Relaxed structures from a DFT study of these cases:
- Mo(CO)6 adsorbed on a full inhibitor layer of 1,2,4-triazole (bound by triazole → C2H3N3*; 2.6 per nm²) on bare Mo(110)
- the reaction Mo(CO)6 → Mo(CO)5* + CO* at a full inhibitor layer of 1,2,4-triazole (bound by triazole → C2H3N3*; 2.6 per nm²) on bare Mo(110)
- the reaction [C2H3N3]* + Mo(CO)6 → [C2H3N3]Mo(CO)5* + CO at a full inhibitor layer of 1,2,4-triazole (bound by triazole → C2H3N3*; 2.6 per nm²) on bare Mo(110)
- Mo(CO)6 adsorbed on a full inhibitor layer of 1,2,4-triazole (bound by triazole → C2H3N3*; 2.6 per nm²), less one molecule per cell, on bare Mo(110)
- the reaction Mo(CO)6 → Mo(CO)5* + CO* at a full inhibitor layer of 1,2,4-triazole (bound by triazole → C2H3N3*; 2.6 per nm²), less one molecule per cell, on bare Mo(110)

They can include metastable forms and reference structures, such as a clean host or a free molecule. Learned potentials proposed many of the starting structures, and made any amorphous part.

A slab (C12H9Mo89N9O6), relaxed in r2SCAN+rVV10 with the first 44 atoms held:
125
Lattice="12.9631 0 0 -6.1003 11.8623 0 0 0 27.5" pbc="T T F"
Mo 6.482 0 6
Mo 9.15 0.539 6
Mo 11.819 1.078 6
Mo 1.525 1.618 6
Mo 4.194 2.157 6
Mo 6.863 2.696 6
Mo 9.532 3.235 6
Mo -0.762 3.774 6
Mo 1.906 4.314 6
Mo 4.575 4.853 6
Mo 7.244 5.392 6
Mo -3.05 5.931 6
Mo -0.381 6.47 6
Mo 2.288 7.01 6
Mo 4.957 7.549 6
Mo 7.625 8.088 6
Mo -2.669 8.627 6
Mo 0 9.166 6
Mo 2.669 9.706 6
Mo 5.338 10.245 6
Mo -4.957 10.784 6
Mo -2.288 11.323 6
Mo 0 0 8.223
Mo 2.669 0.539 8.223
Mo 5.338 1.078 8.223
Mo 8.007 1.618 8.223
Mo 10.676 2.157 8.223
Mo 0.381 2.696 8.223
Mo 3.05 3.235 8.223
Mo 5.719 3.774 8.223
Mo 8.388 4.314 8.223
Mo -1.906 4.853 8.223
Mo 0.763 5.392 8.223
Mo 3.431 5.931 8.223
Mo 6.1 6.47 8.223
Mo 8.769 7.01 8.223
Mo -1.525 7.549 8.223
Mo 1.144 8.088 8.223
Mo 3.813 8.627 8.223
Mo 6.482 9.166 8.223
Mo -3.813 9.706 8.223
Mo -1.144 10.245 8.223
Mo 1.525 10.784 8.223
Mo 4.194 11.323 8.223
Mo 1.5 1.617 10.445
Mo 6.848 2.677 10.413
Mo 9.517 3.249 10.444
Mo 1.941 4.298 10.44
Mo 7.262 5.379 10.432
Mo -2.677 8.606 10.383
Mo 0.019 9.16 10.444
Mo 2.656 9.716 10.423
Mo -4.975 10.779 10.45
Mo -2.303 11.344 10.429
Mo 9.131 0.541 10.502
Mo 11.802 1.085 10.458
Mo 4.183 2.167 10.478
Mo -0.753 3.759 10.453
Mo 4.593 4.876 10.477
Mo -3.023 5.947 10.475
Mo -0.369 6.452 10.462
Mo 2.286 7.03 10.456
Mo 4.971 7.56 10.511
Mo 7.632 8.073 10.457
Mo 5.361 10.232 10.492
Mo 0.371 11.853 10.452
Mo 8.403 4.343 12.529
Mo -3.765 9.681 12.525
Mo 8.007 1.66 12.648
Mo 0.421 2.705 12.628
Mo 2.986 3.201 12.646
Mo 5.702 3.811 12.62
Mo 0.76 5.42 12.59
Mo 3.771 8.688 12.637
Mo -1.179 10.223 12.555
Mo 4.039 11.286 12.618
Mo 0.003 0.012 12.672
Mo 2.637 0.6 12.656
Mo 5.364 1.096 12.728
Mo 10.667 2.204 12.72
Mo 3.393 5.974 12.678
Mo 6.205 6.512 12.683
Mo 8.82 7.014 12.66
Mo -1.531 7.631 12.666
Mo 1.177 8.091 12.65
Mo -1.936 4.739 12.762
Mo 6.457 9.198 12.835
Mo 1.466 10.732 12.767
N 4.159 4.376 13.89
N -0.072 6.907 13.931
N -0.748 1.657 13.969
C -4.496 10.973 13.973
N 9.377 1.668 14.311
N 4.769 6.515 14.294
N -2.869 7.232 14.327
C 6.094 1.958 14.385
N 5.02 8.84 14.399
O 7.258 10.579 14.415
C -0.354 10.835 14.38
C 5.13 5.166 14.5
C -0.356 5.738 14.602
C 9.857 0.354 14.732
C -2.805 5.863 14.668
C 5.562 7.589 14.694
N -1.618 5.199 14.831
O 0.838 10.733 14.806
Mo -2.384 11.29 14.952
H 9.258 2.313 15.094
H -2.972 7.887 15.097
H 5.083 9.534 15.142
C 12.053 1.049 15.196
H 0.408 5.297 15.248
H 2.976 11.643 15.236
H 9.35 5.456 15.276
O 6.391 2.367 15.445
H 5.615 4.868 15.431
N 11.013 0.367 15.542
C 2.899 1.138 15.58
H 6.177 7.469 15.583
H -0.061 1.079 15.878
O 2.514 2.12 16.045
C -3.311 10.02 16.16
C -1.202 11.681 16.514
O -3.882 9.265 16.823
O 5.568 0.02 17.42
